Relaxed crystal structures

Ca3PdCu (P21/m), relaxed in r2SCAN+rVV10:
{"group": "P2_1/m", "cell": {"a": 7.873, "b": 4.172, "c": 8.308, "beta": 110.88}, "sites": [["Ca", "2e", 0.0925, 0.25, 0.2281], ["Ca", "2e", 0.3127, 0.25, 0.9291], ["Ca", "2e", 0.6342, 0.25, 0.4065], ["Pd", "2e", 0.6403, 0.25, 0.8042], ["Cu", "2e", 0.0475, 0.25, 0.5697]]}

Ca2Rh2As (Fdd2), relaxed in r2SCAN+rVV10:
{"group": "Fdd2", "cell": {"a": 9.925, "b": 15.027, "c": 5.485}, "sites": [["Ca", "16b", 0.0815, 0.2032, 0], ["Rh", "16b", 0.0903, 0.1308, 0.4966], ["As", "8a", 0, 0, 0.2979]]}

Ca2Rh2Sb (C2/c), relaxed in r2SCAN+rVV10:
{"group": "C2/c", "cell": {"a": 9.913, "b": 5.662, "c": 7.911, "beta": 103.01}, "sites": [["Ca", "8f", 0.1476, 0.1431, 0.1479], ["Rh", "8f", 0.1346, 0.3614, 0.5009], ["Sb", "4e", 0, 0.6309, 0.25]]}

Ca2Pt2Ga (C2/c), relaxed in r2SCAN+rVV10:
{"group": "C2/c", "cell": {"a": 9.784, "b": 5.626, "c": 7.743, "beta": 102.64}, "sites": [["Ca", "8f", 0.1496, 0.1371, 0.1496], ["Pt", "8f", 0.1304, 0.3662, 0.5026], ["Ga", "4e", 0, 0.6309, 0.25]]}

Ca2Pd2In (C2/c), relaxed in r2SCAN+rVV10:
{"group": "C2/c", "cell": {"a": 10.102, "b": 5.696, "c": 8.123, "beta": 104.8}, "sites": [["Ca", "8f", 0.1488, 0.1476, 0.1493], ["Pd", "8f", 0.1339, 0.3621, 0.5025], ["In", "4e", 0, 0.6543, 0.25]]}

Ca2Pd2Ga (C2/c), relaxed in r2SCAN+rVV10:
{"group": "C2/c", "cell": {"a": 9.831, "b": 5.649, "c": 7.769, "beta": 103.24}, "sites": [["Ca", "8f", 0.1497, 0.1365, 0.1495], ["Pd", "8f", 0.1281, 0.3679, 0.5023], ["Ga", "4e", 0, 0.6365, 0.25]]}
